Relaxed surfaces of Y3In5O12 (Ia-3d)

Miller indices refer to the conventional cell with roughly a = 13.0 Å. A slab's termination, or an adsorbate's site, needn't be the most stable one. Unless it was free, the lattice is the bulk crystal's, which may come from another functional.

A (100) slab (40 In, 96 O and 24 Y atoms), relaxed in r2SCAN with the first 60 atoms held:
160
Lattice="13.0028 0 0 0 13.0028 0 0 0 28.3028" pbc="T T F"
O 12.172 1.983 12.257
O 0.831 4.519 12.257
O 7.332 8.484 12.257
O 5.67 11.02 12.257
In 0 0 12.526
In 6.501 0 12.526
In 3.251 1.625 12.526
Y 9.752 1.625 12.526
Y 3.251 4.876 12.526
In 9.752 4.876 12.526
In 0 6.501 12.526
In 6.501 6.501 12.526
In 3.251 8.127 12.526
Y 9.752 8.127 12.526
Y 3.251 11.377 12.526
In 9.752 11.377 12.526
O 7.332 1.983 12.795
O 5.67 4.519 12.795
O 12.172 8.484 12.795
O 0.831 11.02 12.795
O 4.519 0.269 13.357
O 8.484 6.232 13.357
O 1.983 6.77 13.357
O 11.02 12.734 13.357
O 2.42 2.982 13.794
O 10.583 3.52 13.794
O 4.082 9.483 13.794
O 8.921 10.021 13.794
Y 0 3.251 14.151
In 6.501 3.251 14.151
In 0 9.752 14.151
Y 6.501 9.752 14.151
O 0.269 0.831 14.509
O 12.734 5.67 14.509
O 6.232 7.332 14.509
O 6.77 12.172 14.509
O 9.483 1.268 14.946
O 3.52 5.233 14.946
O 10.021 7.769 14.946
O 2.982 11.735 14.946
O 5.233 2.42 15.508
O 7.769 4.082 15.508
O 1.268 8.921 15.508
O 11.735 10.583 15.508
In 1.625 0 15.777
Y 4.876 0 15.777
In 8.127 0 15.777
Y 11.377 0 15.777
In 3.251 3.251 15.777
In 9.752 3.251 15.777
Y 1.625 6.501 15.777
In 4.876 6.501 15.777
Y 8.127 6.501 15.777
In 11.377 6.501 15.777
In 3.251 9.752 15.777
In 9.752 9.752 15.777
O 11.735 2.42 16.046
O 1.268 4.082 16.046
O 7.769 8.921 16.046
O 5.233 10.583 16.046
Y 0 3.251 7.907
Y 6.501 9.752 7.907
O 12.842 1.028 8.083
O 0.161 5.474 8.083
O 6.662 7.529 8.083
O 6.34 11.975 8.083
O 3.339 1.192 8.624
O 9.664 5.309 8.624
O 3.162 7.694 8.624
O 9.84 11.811 8.624
O 7.791 2.319 8.991
O 5.212 4.182 8.991
O 11.713 8.82 8.991
O 1.289 10.684 8.991
In 11.379 0.057 9.142
In 1.623 6.444 9.142
In 8.125 6.559 9.142
In 4.878 12.945 9.142
Y 8.095 0.153 9.422
O 1.384 2.865 9.437
In 3.452 3.196 9.355
In 9.551 3.305 9.355
O 11.619 3.636 9.437
Y 4.908 6.348 9.422
Y 11.409 6.654 9.422
O 5.118 9.366 9.437
In 3.05 9.698 9.355
In 9.953 9.806 9.355
O 7.885 10.138 9.437
Y 1.594 12.85 9.422
O 10.045 1.28 10.143
O 2.958 5.222 10.143
O 9.459 7.781 10.143
O 3.544 11.723 10.143
O 6.152 0.802 10.528
O 6.851 5.7 10.528
O 0.35 7.303 10.528
O 12.653 12.201 10.528
Y 6.501 3.251 10.686
Y 0 9.752 10.686
In 0 3.251 10.922
In 6.501 9.752 10.922
O 4.131 2.984 11.324
O 8.872 3.518 11.324
O 2.37 9.485 11.324
O 10.632 10.019 11.324
O 1.939 0.331 11.655
O 11.063 6.17 11.655
O 4.562 6.832 11.655
O 8.441 12.672 11.655
O 3.133 1.142 16.65
O 9.87 5.36 16.65
O 3.369 7.643 16.65
O 9.634 11.861 16.65
O 6.665 0.644 17.007
O 6.338 5.858 17.007
O 12.839 7.145 17.007
O 0.164 12.359 17.007
Y 6.501 3.251 17.394
Y 0 9.752 17.394
In 0 3.251 17.518
In 6.501 9.752 17.518
O 8.883 2.947 17.771
O 4.12 3.554 17.771
O 10.621 9.448 17.771
O 2.382 10.056 17.771
O 1.222 2.094 18.655
O 11.781 4.407 18.655
O 5.28 8.596 18.655
O 7.723 10.908 18.655
O 11.139 0.588 18.82
O 1.864 5.913 18.82
O 8.366 7.09 18.82
O 4.637 12.414 18.82
In 0.235 0.233 18.977
Y 3.55 1.522 18.976
Y 9.452 4.979 18.976
In 12.768 6.268 18.977
In 6.266 6.735 18.977
Y 2.951 8.024 18.976
Y 10.052 11.481 18.976
In 6.736 12.769 18.977
O 6.08 1.786 19.198
O 6.923 4.715 19.198
O 0.422 8.288 19.198
O 12.581 11.216 19.198
In 9.515 1.783 19.413
In 3.488 4.718 19.413
In 9.989 8.285 19.413
In 3.014 11.22 19.413
O 8.622 0.014 19.852
O 4.381 6.487 19.852
O 10.882 6.516 19.852
O 2.12 12.988 19.852
O 4.312 3.219 20.61
In 6.501 3.251 20.562
O 8.69 3.282 20.61
O 2.189 9.721 20.61
In 0 9.752 20.562
O 10.814 9.783 20.61

A (110) slab (40 In, 96 O and 24 Y atoms), relaxed in r2SCAN with the first 84 atoms held:
160
Lattice="11.2608 0 0 -3.7536 10.6167 0 0 0 33.6887" pbc="T T F"
In 1.877 2.654 12.247
In 7.507 2.654 12.247
In 0 7.963 12.247
In 5.63 7.963 12.247
O 1.367 0.586 12.645
O 0.51 10.031 12.645
O 8.327 4.503 13.025
O 4.81 6.114 13.025
O 5.727 3.583 13.062
O 7.41 7.033 13.062
Y 10.322 0.664 13.396
In -0.938 4.645 13.396
In 2.815 5.972 13.396
Y 2.815 9.953 13.396
O 0.097 2.895 13.459
O 1.78 7.722 13.459
O 8.017 1.276 13.839
O 5.121 9.341 13.839
O 2.697 2.404 14.237
O -0.82 8.213 14.237
Y 2.815 0 14.546
In 4.692 2.654 14.546
Y 6.569 5.308 14.546
In -2.815 7.963 14.546
O 5.121 0.69 14.855
O -3.244 9.927 14.855
O -0.408 5.287 15.252
O 2.284 5.329 15.252
O 10.441 1.598 15.633
O 2.697 9.019 15.633
In 8.446 1.991 15.695
Y 0.938 3.318 15.695
Y 0.938 7.299 15.695
In 4.692 8.626 15.695
O 5.223 3.94 16.03
O 7.915 6.677 16.03
O 7.915 3.919 16.067
O 5.223 6.698 16.067
O 1.78 1.17 16.447
O 0.097 9.447 16.447
In 0 0 16.844
In 5.63 0 16.844
In -1.877 5.308 16.844
In 3.754 5.308 16.844
O 7.41 1.17 17.242
O 5.727 9.447 17.242
O 2.284 3.919 17.622
O -0.408 6.698 17.622
O -0.408 3.94 17.659
O 2.284 6.677 17.659
In 2.815 1.991 17.994
Y 6.569 3.318 17.994
Y 6.569 7.299 17.994
In -0.938 8.626 17.994
O 4.81 1.598 18.056
O -2.933 9.019 18.056
O 5.223 5.287 18.437
O 7.915 5.329 18.437
O 10.751 0.69 18.834
O 2.386 9.927 18.834
Y 8.446 0 19.143
In -0.938 2.654 19.143
Y 0.938 5.308 19.143
In 2.815 7.963 19.143
O 8.327 2.404 19.452
O 4.81 8.213 19.452
O 2.386 1.276 19.849
O -0.51 9.341 19.849
O 5.727 2.895 20.23
O 7.41 7.722 20.23
Y 4.692 0.664 20.292
In 4.692 4.645 20.292
In 8.446 5.972 20.292
Y -2.815 9.953 20.292
O 0.097 3.583 20.627
O 1.78 7.033 20.627
O 2.697 4.503 20.664
O -0.82 6.114 20.664
O 6.998 0.586 21.044
O 6.14 10.031 21.044
In 1.877 2.654 21.442
In 7.507 2.654 21.442
In 0 7.963 21.442
In 5.63 7.963 21.442
O 5.941 2.143 7.215
In -1.555 5.896 7.634
O -2.463 7.706 7.645
In 6.678 0.399 7.916
O 9.051 4.054 7.861
O 2.357 3.649 8.148
O 0.196 6.525 8.342
Y 3.864 2.351 8.539
In 7.119 3.398 8.481
O 3.872 9.359 8.6
O 1.05 10.585 8.693
O 8.265 1.595 8.881
Y -0.505 8.785 8.89
In 7.311 8.115 9.042
O 5.3 3.881 9.219
O 6.961 10.097 9.172
Y 1.479 4.956 9.481
O 2.608 0.103 9.77
In 9.759 2.904 9.829
O 3.331 6.088 9.886
In 2.918 8.039 9.874
Y 4.998 10.525 10.322
O 0.375 3.298 10.405
O 7.996 4.027 10.42
O 6.405 6.848 10.403
O -2.146 8.145 10.435
O 0.936 8.311 10.395
In -2.824 10.256 10.824
In 4.509 0.485 10.895
O 3.676 2.461 10.888
Y 4.595 4.649 11.083
Y 8.347 6.067 11.333
O 6.539 0.851 11.452
O 9.356 1.686 11.521
O 3.885 8.895 11.489
O 6.633 9.745 11.76
O 2.417 4.642 11.883
O -0.747 6.06 11.889
O 8.047 4.642 21.806
O 4.884 6.06 21.8
O 1.003 9.745 21.929
O 0.909 0.851 22.237
O 3.725 1.686 22.168
O -1.745 8.895 22.199
Y 2.717 6.067 22.356
Y -1.036 4.649 22.606
In 10.139 0.485 22.794
O 9.306 2.461 22.801
In 2.807 10.256 22.865
O 6.006 3.298 23.284
O 2.366 4.027 23.269
O 0.775 6.848 23.285
O 3.484 8.145 23.253
O 6.567 8.311 23.293
Y -0.632 10.525 23.367
O 8.962 6.088 23.803
In -2.712 8.039 23.814
O 8.238 0.103 23.919
In 4.129 2.904 23.859
Y 7.109 4.956 24.208
O -0.331 3.881 24.469
O 1.331 10.097 24.517
In 1.68 8.115 24.647
O 2.634 1.595 24.808
Y 5.125 8.785 24.798
O 6.68 10.585 24.996
Y 9.495 2.351 25.15
O -1.758 9.359 25.088
In 1.489 3.398 25.207
O 5.826 6.525 25.347
O 7.987 3.649 25.541
In 1.047 0.399 25.773
O 3.42 4.054 25.828
O 3.167 7.706 26.044
In 4.075 5.896 26.055
O 0.311 2.143 26.474

A (100) slab (40 In, 96 O and 24 Y atoms), relaxed in r2SCAN with the first 64 atoms held:
160
Lattice="13.0028 0 0 0 13.0028 0 0 0 27.9454" pbc="T T F"
O 9.483 1.268 11.695
O 3.52 5.233 11.695
O 10.021 7.769 11.695
O 2.982 11.735 11.695
O 5.233 2.42 12.257
O 7.769 4.082 12.257
O 1.268 8.921 12.257
O 11.735 10.583 12.257
In 1.625 0 12.526
Y 4.876 0 12.526
In 8.127 0 12.526
Y 11.377 0 12.526
In 3.251 3.251 12.526
In 9.752 3.251 12.526
Y 1.625 6.501 12.526
In 4.876 6.501 12.526
Y 8.127 6.501 12.526
In 11.377 6.501 12.526
In 3.251 9.752 12.526
In 9.752 9.752 12.526
O 11.735 2.42 12.795
O 1.268 4.082 12.795
O 7.769 8.921 12.795
O 5.233 10.583 12.795
O 2.982 1.268 13.357
O 10.021 5.233 13.357
O 3.52 7.769 13.357
O 9.483 11.735 13.357
O 6.77 0.831 13.794
O 6.232 5.67 13.794
O 12.734 7.332 13.794
O 0.269 12.172 13.794
In 0 3.251 14.151
Y 6.501 3.251 14.151
Y 0 9.752 14.151
In 6.501 9.752 14.151
O 8.921 2.982 14.509
O 4.082 3.52 14.509
O 10.583 9.483 14.509
O 2.42 10.021 14.509
O 11.02 0.269 14.946
O 1.983 6.232 14.946
O 8.484 6.77 14.946
O 4.519 12.734 14.946
O 0.831 1.983 15.508
O 12.172 4.519 15.508
O 5.67 8.484 15.508
O 7.332 11.02 15.508
In 0 0 15.777
In 6.501 0 15.777
Y 3.251 1.625 15.777
In 9.752 1.625 15.777
In 3.251 4.876 15.777
Y 9.752 4.876 15.777
In 0 6.501 15.777
In 6.501 6.501 15.777
Y 3.251 8.127 15.777
In 9.752 8.127 15.777
In 3.251 11.377 15.777
Y 9.752 11.377 15.777
O 5.67 1.983 16.046
O 7.332 4.519 16.046
O 0.831 8.484 16.046
O 12.172 11.02 16.046
In 0 3.251 7.216
In 6.501 9.752 7.216
Y 6.501 3.251 7.931
Y 0 9.752 7.931
O 4.277 3.094 8.054
O 8.726 3.407 8.054
O 2.225 9.596 8.054
O 10.778 9.908 8.054
O 2.027 0.126 8.568
O 10.976 6.375 8.568
O 4.475 6.628 8.568
O 8.528 12.877 8.568
O 12.127 2.023 8.819
O 0.876 4.478 8.819
O 7.378 8.524 8.819
O 5.625 10.98 8.819
In 3.293 1.645 9.116
In 9.71 4.857 9.116
In 3.209 8.146 9.116
In 9.794 11.358 9.116
In 0.051 0.206 9.33
In 12.952 6.295 9.33
In 6.45 6.708 9.33
In 6.553 12.796 9.33
Y 9.818 1.64 9.44
Y 3.184 4.861 9.44
Y 9.686 8.142 9.44
Y 3.317 11.363 9.44
O 6.966 1.869 9.461
O 6.037 4.632 9.461
O 12.538 8.371 9.461
O 0.465 11.133 9.461
O 4.54 0.239 9.98
O 8.463 6.262 9.98
O 1.962 6.74 9.98
O 11.041 12.764 9.98
O 2.448 2.947 10.484
O 10.555 3.554 10.484
O 4.054 9.448 10.484
O 8.949 10.056 10.484
Y 0 3.251 10.927
In 6.501 3.251 10.949
In 0 9.752 10.949
Y 6.501 9.752 10.927
O 0.281 0.911 11.266
O 12.722 5.591 11.266
O 6.221 7.412 11.266
O 6.782 12.092 11.266
O 8.555 0.149 16.484
O 4.447 6.352 16.484
O 10.949 6.651 16.484
O 2.054 12.853 16.484
O 10.583 3.035 16.933
O 2.42 3.466 16.933
O 8.921 9.537 16.933
O 4.082 9.967 16.933
In 6.501 3.251 17.516
In 0 9.752 17.516
Y 0 3.251 17.617
Y 6.501 9.752 17.617
O 12.669 0.843 17.698
O 0.333 5.659 17.698
O 6.835 7.344 17.698
O 6.168 12.16 17.698
O 3.766 1.4 18.32
O 9.237 5.101 18.32
O 2.736 7.902 18.32
O 10.267 11.602 18.32
O 7.946 2.199 18.415
O 5.057 4.303 18.415
O 11.558 8.7 18.415
O 1.444 10.804 18.415
Y 1.736 0.136 18.856
In 9.787 3.097 18.929
In 3.216 3.404 18.929
Y 11.267 6.366 18.856
Y 4.765 6.637 18.856
In 9.717 9.599 18.929
In 3.286 9.905 18.929
Y 8.237 12.867 18.856
In 5.057 0.034 19.245
O 1.398 2.423 19.206
O 11.605 4.079 19.206
In 1.445 6.535 19.245
In 7.946 6.467 19.245
O 5.103 8.924 19.206
O 7.899 10.58 19.206
In 11.558 12.969 19.245
O 9.971 1.142 19.656
O 3.032 5.36 19.656
O 9.533 7.643 19.656
O 3.47 11.861 19.656
O 6.703 0.448 20.293
O 6.3 6.053 20.293
O 12.802 6.949 20.293
O 0.201 12.555 20.293

A (211) slab (40 In, 96 O and 24 Y atoms), relaxed in r2SCAN with the first 62 atoms held:
160
Lattice="11.2608 0 0 0 18.3887 0 0 0 26.539" pbc="T T F"
O 4.81 12.58 11.238
O 10.441 15.003 11.238
O 9.287 0.814 11.366
O 3.657 8.38 11.366
Y 2.815 3.448 11.631
Y 8.446 5.746 11.631
In 2.815 12.642 11.631
In 8.446 14.941 11.631
O 8.327 11.184 12.044
O 2.697 16.399 12.044
O 3.657 1.212 12.054
O 9.287 7.983 12.054
In 1.877 0 12.295
In 7.507 0 12.295
In 10.322 2.299 12.295
In 4.692 6.896 12.295
In 1.877 9.194 12.295
In 7.507 9.194 12.295
In 10.322 11.493 12.295
In 4.692 16.09 12.295
O 1.057 1.99 12.545
O 6.687 7.205 12.545
O 5.727 10.406 12.536
O 0.097 17.177 12.536
In 6.569 3.448 12.958
In 0.938 5.746 12.958
Y 6.569 12.642 12.958
Y 0.938 14.941 12.958
O 0.097 10.009 13.224
O 5.727 17.574 13.224
O 4.574 3.385 13.351
O 10.204 5.809 13.351
O 2.284 13.014 13.56
O 10.853 12.977 13.581
O 5.223 14.606 13.581
O 7.915 14.569 13.56
O 6.998 1.592 13.673
O 1.367 7.602 13.673
O 1.974 4.2 13.779
O 7.604 4.995 13.779
O 2.697 9.972 14.143
O 8.327 17.611 14.143
Y 4.692 1.149 14.285
O 9.894 2.608 14.259
O 4.263 6.587 14.259
Y 10.322 8.045 14.285
In 4.692 10.344 14.285
In 10.322 17.239 14.285
O 2.386 0.397 14.363
O 8.017 8.797 14.363
Y 0.938 2.299 14.949
In 3.754 4.597 14.949
In 9.384 4.597 14.949
Y 6.569 6.896 14.949
Y 0.938 11.493 14.949
O 5.223 12.199 14.928
In 3.754 13.792 14.949
In 9.384 13.792 14.949
O 10.853 15.384 14.928
Y 6.569 16.09 14.949
O 7.915 12.199 14.97
O 2.284 15.384 14.97
In 3.117 12.457 7.997
In 8.748 15.126 7.997
O 1.1 12.461 8.139
O 6.731 15.123 8.139
O 3.328 10.547 8.538
O 9.472 13.355 8.486
O 3.841 14.229 8.486
O 8.958 17.036 8.538
O 10.124 2.532 8.69
O 4.493 6.662 8.69
O 6.257 11.746 9.005
O 0.627 15.837 9.005
In 0.566 1.547 9.165
In 6.196 7.647 9.165
O 9.894 9.84 9.154
O 4.264 17.743 9.154
Y 0.833 10.588 9.28
Y 6.463 16.995 9.28
In 5.743 13.731 9.488
In 0.112 13.852 9.488
O 1.463 3.262 9.646
O 7.093 5.932 9.646
O 4.254 3.026 9.716
O 9.884 6.169 9.716
Y 8.408 11.598 9.651
Y 2.778 15.985 9.651
In 11.065 4.517 9.761
In 5.435 4.677 9.761
Y 8.311 2.256 9.94
Y 2.681 6.938 9.94
O 6.76 9.29 10.114
O 1.13 18.294 10.114
O 6.687 0.755 10.165
In 4.597 1.069 10.205
In 10.227 8.125 10.205
O 1.057 8.44 10.165
Y 4.84 10.542 10.318
Y 10.47 17.042 10.318
O 10.795 12.002 10.388
O 5.164 15.581 10.388
O 7.441 13.396 10.813
O 1.811 14.188 10.813
O 6.969 3.695 10.924
O 1.338 5.499 10.924
O 2.292 10.798 10.989
O 7.922 16.785 10.989
O 9.606 3.793 11.103
O 3.976 5.401 11.103
O 10.765 0.389 15.447
O 5.135 8.805 15.447
O 3.276 2.635 15.641
O 8.906 6.559 15.641
O 10.432 9.927 15.633
O 4.802 17.656 15.633
Y 8.514 1.259 15.782
Y 2.884 7.935 15.782
In 8.422 10.294 15.757
In 2.792 17.289 15.757
O 0.033 4.104 15.929
O 5.663 5.09 15.929
O 10.897 12.974 16.232
O 5.267 14.609 16.232
O 6.288 1.737 16.27
O 0.657 7.458 16.27
O 2.363 12.9 16.398
O 7.994 14.683 16.398
O 8.582 3.344 16.541
O 2.952 5.85 16.541
Y 6.448 12.831 16.676
Y 0.817 14.752 16.676
O 1.572 10.095 16.917
O 7.203 17.488 16.917
O 1.034 1.7 17.201
In 6.561 3.628 17.24
In 0.931 5.566 17.24
O 6.665 7.494 17.201
O 7.195 10.737 17.27
O 1.564 16.846 17.27
In 5.476 0.21 17.42
In 11.106 8.984 17.42
In 5.684 9.316 17.496
In 0.053 18.267 17.496
In 2.981 11.342 17.581
In 8.611 16.241 17.581
O 9.59 1.048 17.802
In 2.979 2.634 17.799
In 8.61 6.56 17.799
O 3.959 8.147 17.802
Y 10.599 3.175 17.917
Y 4.969 6.02 17.917
O 4.885 11.382 17.957
O 10.516 16.201 17.957
O 4.669 3.824 18.229
O 10.299 5.371 18.229
O 3.774 0.716 18.26
O 9.404 8.478 18.26
O 1.443 3.948 18.478
O 7.074 5.247 18.478
